Relaxed structures from a DFT study of the reaction N (adatom) + Si (top layer) → N (top layer) + Si (adatom) (an adatom's exchange into the top layer) on clean Si(001)-2×1, strained by +1.5% in its plane

They can include metastable forms and reference structures, such as a clean host or a free molecule. Learned potentials proposed many of the starting structures, and made any amorphous part.

A slab (H32NSi112, net moment 1 μB), relaxed in r2SCAN+rVV10 with the first 64 atoms held:
145
Lattice="15.6054 0 0 0 15.6054 0 0 0 22.5" pbc="T T F"
H 1.951 0.807 6
H 5.852 0.807 6
H 9.753 0.807 6
H 13.655 0.807 6
H 1.951 3.094 6
H 5.852 3.094 6
H 9.753 3.094 6
H 13.655 3.094 6
H 1.951 4.708 6
H 5.852 4.708 6
H 9.753 4.708 6
H 13.655 4.708 6
H 1.951 6.996 6
H 5.852 6.996 6
H 9.753 6.996 6
H 13.655 6.996 6
H 1.951 8.61 6
H 5.852 8.61 6
H 9.753 8.61 6
H 13.655 8.61 6
H 1.951 10.897 6
H 5.852 10.897 6
H 9.753 10.897 6
H 13.655 10.897 6
H 1.951 12.511 6
H 5.852 12.511 6
H 9.753 12.511 6
H 13.655 12.511 6
H 1.951 14.798 6
H 5.852 14.798 6
H 9.753 14.798 6
H 13.655 14.798 6
Si 1.951 1.951 6.955
Si 5.852 1.951 6.955
Si 9.753 1.951 6.955
Si 13.655 1.951 6.955
Si 1.951 5.852 6.955
Si 5.852 5.852 6.955
Si 9.753 5.852 6.955
Si 13.655 5.852 6.955
Si 1.951 9.753 6.955
Si 5.852 9.753 6.955
Si 9.753 9.753 6.955
Si 13.655 9.753 6.955
Si 1.951 13.655 6.955
Si 5.852 13.655 6.955
Si 9.753 13.655 6.955
Si 13.655 13.655 6.955
Si 0 1.951 8.3
Si 3.901 1.951 8.3
Si 7.803 1.951 8.3
Si 11.704 1.951 8.3
Si 0 5.852 8.3
Si 3.901 5.852 8.3
Si 7.803 5.852 8.3
Si 11.704 5.852 8.3
Si 0 9.753 8.3
Si 3.901 9.753 8.3
Si 7.803 9.753 8.3
Si 11.704 9.753 8.3
Si 0 13.655 8.3
Si 3.901 13.655 8.3
Si 7.803 13.655 8.3
Si 11.704 13.655 8.3
Si 3.965 3.902 9.643
Si 7.791 3.904 9.65
Si 11.753 3.9 9.645
Si 15.585 3.902 9.645
Si 3.894 7.806 9.622
Si 7.748 7.802 9.633
Si 11.737 7.805 9.625
Si 15.547 7.805 9.629
Si 3.97 11.7 9.641
Si 11.759 11.701 9.648
Si 15.593 11.706 9.643
Si 3.923 15.604 9.65
Si 15.542 15.603 9.636
Si 7.748 0.002 9.65
Si 11.706 0.004 9.657
Si 7.798 11.699 9.653
Si 9.714 0.011 10.925
Si 1.98 3.901 10.879
Si 9.778 3.91 10.905
Si 1.91 7.805 10.878
Si 9.746 7.815 10.854
Si 1.988 11.704 10.879
Si 9.786 11.691 10.913
Si 1.917 15.602 10.877
Si 5.794 7.814 11.035
Si 5.884 3.898 11.095
Si 13.671 3.904 11.087
Si 13.642 7.82 11.069
Si 5.889 11.691 11.093
Si 13.683 11.71 11.082
Si 5.833 15.598 11.102
Si 13.627 15.597 11.084
Si 1.946 1.948 12.181
Si 9.713 1.979 12.245
Si 1.938 5.853 12.184
Si 9.799 5.876 12.171
Si 9.818 9.726 12.208
Si 1.95 9.754 12.188
Si 9.742 13.647 12.208
Si 1.95 13.654 12.189
Si 5.796 5.893 12.434
Si 5.848 1.947 12.503
Si 13.668 1.942 12.473
Si 13.663 5.873 12.457
Si 5.844 9.718 12.473
Si 13.652 9.764 12.472
Si 5.856 13.633 12.495
Si 13.648 13.652 12.492
Si 7.892 6.125 13.559
Si 7.929 9.437 13.639
Si 0.12 1.845 13.714
Si 11.609 1.977 13.706
Si 3.773 2.052 13.709
Si 3.766 5.759 13.711
Si 0.105 5.968 13.715
Si 11.614 5.979 13.726
Si 0.108 9.652 13.707
Si 11.614 9.731 13.749
Si 3.784 9.85 13.715
Si 3.785 13.545 13.717
Si 11.577 13.537 13.724
Si 7.923 13.621 13.725
Si 0.114 13.755 13.715
Si 7.88 1.881 13.792
N 8.215 7.781 14.296
Si 0.987 3.91 14.431
Si 8.637 4.059 14.424
Si 2.884 7.809 14.439
Si 0.997 11.7 14.437
Si 2.903 15.599 14.441
Si 8.802 11.511 14.469
Si 10.68 15.57 14.452
Si 10.911 3.981 14.747
Si 9.684 7.193 15.032
Si 3.216 3.903 15.121
Si 0.656 7.812 15.135
Si 11.024 11.64 15.055
Si 3.227 11.699 15.132
Si 8.459 15.542 15.084
Si 0.674 15.602 15.13
Si 11.852 7.895 15.273
